Relaxed structures: La2RhAl4Ge2

One point defect at a time was put into La2RhAl4Ge2: La-on-Al antisite; Ge vacancy; H interstitial. The perfect cell has 36 atoms. Its lattice was held, and the atoms relaxed.

La2RhAl4Ge2 (C2/m), relaxed in r2SCAN:
{"group": "C2/m", "cell": {"a": 6.088, "b": 6.088, "c": 10.592, "beta": 106.7}, "sites": [["Al", "8j", 0.185, 0.2499, 0.8698], ["Ge", "4i", 0.1558, 0.5, 0.3118], ["La", "4i", 0.1825, 0, 0.365], ["Rh", "2a", 0, 0, 0]]}

La2RhAl4Ge2 (C2/m), relaxed in PBEsol:
{"group": "C2/m", "cell": {"a": 6.038, "b": 6.038, "c": 10.507, "beta": 106.7}, "sites": [["Al", "8j", 0.184, 0.2499, 0.8679], ["Ge", "4i", 0.1571, 0.5, 0.3144], ["La", "4i", 0.1834, 0, 0.3668], ["Rh", "2a", 0, 0, 0]]}

A neutral La-on-Al antisite in La2RhAl4Ge2 (C2/m), 36-atom cell, relaxed in r2SCAN:
36
Lattice="-8.6094 0 0 0 8.6094 0 2.1523 2.1523 -10.1456" pbc="T T T"
Al 0.038 6.949 -8.885
Al -2.335 8.61 -8.875
Al 0.034 10.26 -8.902
Al -4.332 2.215 -8.835
Al -6.553 4.309 -8.784
Al -4.335 6.397 -8.818
Al -6.286 8.608 -8.837
La -1.617 4.301 -8.705
Ge -4.297 4.308 -7.016
Ge -4.322 8.611 -7.047
Ge 0.05 8.611 -6.916
La -2.119 2.09 -6.407
La -6.469 2.162 -6.44
Ge 0.171 4.307 -6.436
La -6.468 6.451 -6.427
La -2.118 6.527 -6.401
La -4.331 4.316 -3.777
La -4.311 8.595 -3.804
La -0.043 8.61 -3.716
La -0.034 4.308 -3.577
Ge -6.481 2.132 -3.183
Ge -2.211 2.151 -3.182
Ge -2.191 6.458 -3.161
Ge -6.455 6.475 -3.136
Al -4.46 2.146 -1.488
Al -4.291 6.457 -1.422
Al -2.18 8.683 -1.36
Al 0.005 2.139 -1.294
Al -2.194 4.224 -1.332
Al -6.483 4.324 -1.314
Al -0.086 6.474 -1.307
Al -6.497 8.593 -1.343
Rh -4.329 4.376 -0.089
Rh -4.327 8.536 -0.101
Rh -0.035 0.006 -0.006
Rh -0.031 4.301 -0.01

A neutral La-on-Al antisite in La2RhAl4Ge2 (C2/m), 36-atom cell, relaxed in PBEsol:
36
Lattice="-8.5396 0 0 0 8.5396 0 2.1349 2.1349 -10.0638" pbc="T T T"
Al 0.042 6.837 -8.781
Al -2.301 8.541 -8.769
Al 0.039 10.233 -8.796
Al -4.3 2.196 -8.742
Al -6.546 4.274 -8.692
Al -4.304 6.345 -8.728
Al -6.241 8.538 -8.742
La -1.699 4.266 -8.605
Ge -4.288 4.274 -6.931
Ge -4.287 8.541 -6.946
Ge 0.044 8.541 -6.837
La -6.406 2.134 -6.365
Ge 0.176 4.273 -6.44
La -6.406 6.41 -6.351
La -2.11 2.077 -6.346
La -2.109 6.468 -6.342
La -4.289 4.279 -3.76
La -4.275 8.527 -3.774
La -0.034 8.539 -3.703
La -0.03 4.273 -3.583
Ge -6.427 2.121 -3.19
Ge -2.176 2.134 -3.185
Ge -2.164 6.403 -3.167
Ge -6.408 6.417 -3.145
Al -4.398 2.132 -1.485
Al -4.248 6.402 -1.423
Al -2.153 8.611 -1.365
Al 0.021 2.124 -1.306
Al -2.167 4.191 -1.34
Al -6.427 4.29 -1.327
Al -0.082 6.418 -1.317
Al -6.439 8.521 -1.349
Rh -4.287 4.336 -0.078
Rh -4.284 8.471 -0.091
Rh -0.028 0.006 -0.006
Rh -0.026 4.266 -0.011

A neutral Ge vacancy in La2RhAl4Ge2 (C2/m), 36-atom cell, relaxed in r2SCAN:
35
Lattice="-8.6094 0 0 0 8.6094 0 2.1523 2.1523 -10.1456" pbc="T T T"
Rh -6.456 2.153 -10.14
Rh -2.154 2.154 -10.135
Rh -6.456 6.456 -10.135
Rh -2.153 6.456 -10.123
Al -4.309 2.148 -8.829
Al 0.003 2.158 -8.83
Al -6.462 4.3 -8.829
Al -2.148 4.294 -8.833
Al 0.011 6.449 -8.836
Al -4.316 6.461 -8.833
Al -6.452 8.613 -8.83
Al -2.16 8.62 -8.836
Ge -4.3 4.31 -6.959
Ge -0.005 4.309 -6.975
Ge -4.301 8.604 -6.975
Ge -0.004 8.605 -6.987
La -2.152 6.458 -6.521
La -6.457 2.153 -6.432
La -2.153 2.151 -6.421
La -6.458 6.456 -6.421
La -4.325 4.285 -3.672
La 0.022 4.283 -3.674
La -4.326 8.632 -3.674
La 0.021 8.63 -3.669
Ge -6.456 2.154 -3.218
Ge -2.152 2.154 -3.133
Ge -6.455 6.457 -3.133
Al -4.305 2.156 -1.326
Al 0 2.155 -1.326
Al -6.454 4.304 -1.326
Al -2.156 4.321 -1.341
Al -4.288 6.454 -1.341
Al -0.014 6.454 -1.34
Al -6.455 8.61 -1.326
Al -2.156 8.595 -1.34

A neutral Ge vacancy in La2RhAl4Ge2 (C2/m), 36-atom cell, relaxed in PBEsol:
35
Lattice="-8.5396 0 0 0 8.5396 0 2.1349 2.1349 -10.0638" pbc="T T T"
Rh -2.135 2.135 -10.055
Rh 2.134 2.134 -10.06
Rh -6.405 6.404 -10.055
Rh -2.135 6.405 -10.045
Al -4.274 2.13 -8.738
Al 0.003 2.14 -8.737
Al -6.409 4.266 -8.738
Al -2.13 4.262 -8.742
Al -4.278 6.409 -8.742
Al 0.008 6.397 -8.742
Al -6.399 8.543 -8.737
Al -2.143 8.548 -8.742
Ge -4.266 4.274 -6.886
Ge -0.005 4.273 -6.893
Ge -4.267 8.535 -6.893
Ge -0.003 8.536 -6.903
La -6.404 2.135 -6.36
La -2.136 2.134 -6.351
La -6.406 6.404 -6.351
La -2.134 6.406 -6.431
La -4.286 4.253 -3.671
La 0.019 4.251 -3.673
La -4.288 8.559 -3.673
La 0.017 8.557 -3.667
Ge -6.403 2.136 -3.213
Ge -2.135 2.137 -3.134
Ge -6.403 6.405 -3.134
Al -4.272 2.138 -1.337
Al 0.003 2.137 -1.337
Al -6.402 4.267 -1.337
Al -2.138 4.289 -1.349
Al -4.25 6.402 -1.349
Al -0.017 6.401 -1.348
Al -6.403 8.542 -1.337
Al -2.138 8.522 -1.348

A neutral H interstitial in La2RhAl4Ge2 (C2/m), 36-atom cell, relaxed in r2SCAN:
{"group": "C2", "cell": {"a": 12.176, "b": 12.176, "c": 10.592, "beta": 106.7}, "sites": [["Al", "4c", 0.0922, 0.6255, 0.8707], ["Al", "4c", 0.0926, 0.8749, 0.8703], ["Al", "4c", 0.0928, 0.3752, 0.871], ["Al", "4c", 0.093, 0.1244, 0.8693], ["Al", "4c", 0.1571, 0.1251, 0.1279], ["Al", "4c", 0.1571, 0.8743, 0.1307], ["Al", "4c", 0.1577, 0.625, 0.1315], ["Al", "4c", 0.1581, 0.3756, 0.1303], ["Ge", "4c", 0.0787, 0.2471, 0.3029], ["Ge", "4c", 0.079, 0.7487, 0.3119], ["Ge", "4c", 0.1734, 0.0011, 0.6882], ["Ge", "4c", 0.1773, 0.5031, 0.697], ["H", "2b", 0, 0.375, 0.5], ["La", "4c", 0.0879, 0.4957, 0.3695], ["La", "4c", 0.0912, 0.9999, 0.3651], ["La", "4c", 0.1533, 0.2544, 0.6303], ["La", "4c", 0.1586, 0.75, 0.635], ["Rh", "2a", 0, 0.5003, 0], ["Rh", "2a", 0, 0.9991, 0], ["Rh", "4c", 0.2497, 0.7503, 0.0012]]}

A neutral H interstitial in La2RhAl4Ge2 (C2/m), 36-atom cell, relaxed in PBEsol:
{"group": "C2", "cell": {"a": 12.077, "b": 12.077, "c": 10.507, "beta": 106.7}, "sites": [["Al", "4c", 0.0915, 0.6255, 0.8685], ["Al", "4c", 0.0921, 0.875, 0.8681], ["Al", "4c", 0.0922, 0.3751, 0.8688], ["Al", "4c", 0.0926, 0.1244, 0.8675], ["Al", "4c", 0.1575, 0.8743, 0.1324], ["Al", "4c", 0.1575, 0.1251, 0.1301], ["Al", "4c", 0.1581, 0.625, 0.1329], ["Al", "4c", 0.1586, 0.3756, 0.1322], ["Ge", "4c", 0.0792, 0.2476, 0.3074], ["Ge", "4c", 0.0795, 0.7488, 0.3141], ["Ge", "4c", 0.1727, 0.0011, 0.6859], ["Ge", "4c", 0.1757, 0.5025, 0.6927], ["H", "2b", 0, 0.375, 0.5], ["La", "4c", 0.089, 0.4964, 0.371], ["La", "4c", 0.0918, 0.9999, 0.3673], ["La", "4c", 0.1536, 0.2537, 0.6288], ["La", "4c", 0.1581, 0.7501, 0.6328], ["Rh", "2a", 0, 0.5001, 0], ["Rh", "2a", 0, 0.9993, 0], ["Rh", "4c", 0.2498, 0.7503, 0.0008]]}
